Relaxed crystal structures

FeGeF6 (P-1), relaxed in r2SCAN+U:
{"group": "P-1", "cell": {"a": 4.937, "b": 4.985, "c": 5.34, "alpha": 63.11, "beta": 62.67, "gamma": 61.05}, "sites": [["Fe", "1a", 0, 0, 0], ["Ge", "1h", 0.5, 0.5, 0.5], ["F", "2i", 0.1411, 0.3936, 0.7352], ["F", "2i", 0.2664, 0.8508, 0.2746], ["F", "2i", 0.4031, 0.7288, 0.729]]}

CsFeF4 (P4/mmm), relaxed in r2SCAN+U:
{"group": "P4/mmm", "cell": {"a": 3.948, "c": 6.547}, "sites": [["Fe", "1a", 0, 0, 0], ["Cs", "1d", 0.5, 0.5, 0.5], ["F", "2f", 0, 0.5, 0], ["F", "2g", 0, 0, 0.2877]]}

CoFeF6 (P21/c), relaxed in r2SCAN+U:
{"group": "P2_1/c", "cell": {"a": 7.357, "b": 5.085, "c": 5.314, "beta": 94.65}, "sites": [["Fe", "2a", 0, 0, 0], ["Co", "2b", 0.5, 0, 0], ["F", "4e", 0.0566, 0.3087, 0.81], ["F", "4e", 0.5538, 0.8051, 0.2922], ["F", "4e", 0.2508, 0.8882, 0.0009]]}

CuFeF6 (P21/c), relaxed in r2SCAN+U:
{"group": "P2_1/c", "cell": {"a": 7.249, "b": 4.982, "c": 5.262, "beta": 94.37}, "sites": [["Fe", "2a", 0, 0, 0], ["Cu", "2b", 0.5, 0, 0], ["F", "4e", 0.0585, 0.3191, 0.818], ["F", "4e", 0.5595, 0.7996, 0.3007], ["F", "4e", 0.2532, 0.8838, -0.0053]]}

FeF3 (Im-3), relaxed in r2SCAN+U:
{"group": "Im-3", "cell": {"a": 7.537}, "sites": [["Fe", "8c", 0.25, 0.25, 0.25], ["F", "24g", 0, 0.2864, 0.2078]]}

NiFeF6 (P21/c), relaxed in r2SCAN+U:
{"group": "P2_1/c", "cell": {"a": 7.145, "b": 4.987, "c": 5.217, "beta": 96.22}, "sites": [["Fe", "2a", 0, 0, 0], ["Ni", "2b", 0.5, 0, 0], ["F", "4e", 0.0606, 0.3198, 0.8228], ["F", "4e", 0.5716, 0.8219, 0.2941], ["F", "4e", 0.2586, 0.8733, 0.0058]]}

FeF3 (R-3c), relaxed in HSE06:
{"group": "R-3c", "cell": {"a": 5.381, "c": 13.34}, "sites": [["Fe", "6b", 0, 0, 0], ["F", "18e", 0.5484, 0, 0.25]]}
